Relaxed point defects in KC8Ta8 (I4/mmm)

Each is one defect in a periodic cell, named by the atoms that it adds and removes. Nearby atoms may have rearranged, and its site needn't be the most stable one. Unless it was free, the lattice is the bulk crystal's, which may come from another functional.

One interstitial He atom (C40HeK5Ta40), relaxed in r2SCAN with the lattice free:
86
Lattice="-3.1464 6.2929 0 3.1464 9.4393 0.0001 7.8657 23.5981 -21.7072" pbc="T T T"
K 7.866 26.729 -21.689
He 9.439 31.449 -21.24
C 4.713 26.734 -18.767
C 7.866 26.729 -18.771
C 4.714 29.869 -18.767
C 7.871 29.882 -18.767
C 7.873 33.016 -18.767
Ta 6.293 22.009 -18.49
Ta 6.296 25.148 -18.545
Ta 6.285 28.299 -18.545
Ta 9.436 28.31 -18.545
Ta 6.3 31.452 -18.545
Ta 4.713 20.422 -16.408
C 6.293 22.009 -16.422
Ta 4.706 23.589 -16.408
C 3.146 25.159 -16.448
C 6.293 25.152 -16.448
Ta 4.733 26.723 -16.408
Ta 7.866 26.729 -16.412
C 6.289 28.302 -16.448
Ta 4.726 29.889 -16.408
C 6.296 31.449 -16.448
C 4.72 17.29 -14.189
C 4.719 20.437 -14.187
Ta 3.148 22.012 -14.2
Ta 6.293 22.009 -14.202
C 4.72 23.583 -14.187
Ta 3.144 25.158 -14.2
Ta 6.295 25.154 -14.2
C 4.719 26.729 -14.187
Ta 6.291 28.3 -14.2
C 4.72 29.875 -14.187
C 3.146 15.717 -11.984
C 3.147 18.863 -11.984
C 3.146 22.009 -11.984
C 6.293 22.009 -11.982
C 3.147 25.156 -11.984
Ta 4.719 17.29 -11.925
Ta 1.572 20.435 -11.927
Ta 4.72 20.437 -11.927
Ta 4.721 23.582 -11.927
Ta 4.718 26.73 -11.927
Ta 3.146 12.57 -9.755
Ta 3.146 15.717 -9.754
Ta 3.147 18.863 -9.754
Ta 3.146 22.009 -9.754
Ta 3.146 25.155 -9.754
C 1.573 17.289 -9.698
C 4.719 17.29 -9.697
C 1.573 20.436 -9.698
C 4.719 20.436 -9.698
C 4.719 23.583 -9.698
Ta 1.574 10.996 -7.482
C 3.146 12.57 -7.493
Ta 1.572 14.142 -7.482
C 0 15.716 -7.494
C 3.146 15.717 -7.494
Ta 1.574 17.29 -7.482
Ta 4.719 17.29 -7.482
C 3.146 18.863 -7.494
Ta 1.572 20.437 -7.482
C 3.146 22.009 -7.494
Ta 0.002 12.569 -5.273
Ta 3.146 12.57 -5.273
Ta 0 15.719 -5.273
Ta 3.146 15.714 -5.273
Ta 3.144 18.863 -5.273
C 1.573 7.85 -5.239
C 1.572 10.997 -5.236
C 1.573 14.144 -5.235
C 1.573 17.289 -5.235
C 1.573 20.436 -5.235
Ta 1.573 7.85 -3.148
Ta -1.574 10.998 -3.142
Ta 1.574 10.995 -3.142
Ta 1.571 14.142 -3.142
Ta 1.575 17.29 -3.142
C 0 6.278 -2.922
C 0.001 9.423 -2.922
C -0.002 12.57 -2.922
C 3.146 12.57 -2.912
C -0.001 15.715 -2.922
K -0.036 6.206 -0.012
K -3.11 6.349 -0.012
K -0.072 9.46 -0.012
K 0.071 12.534 -0.012
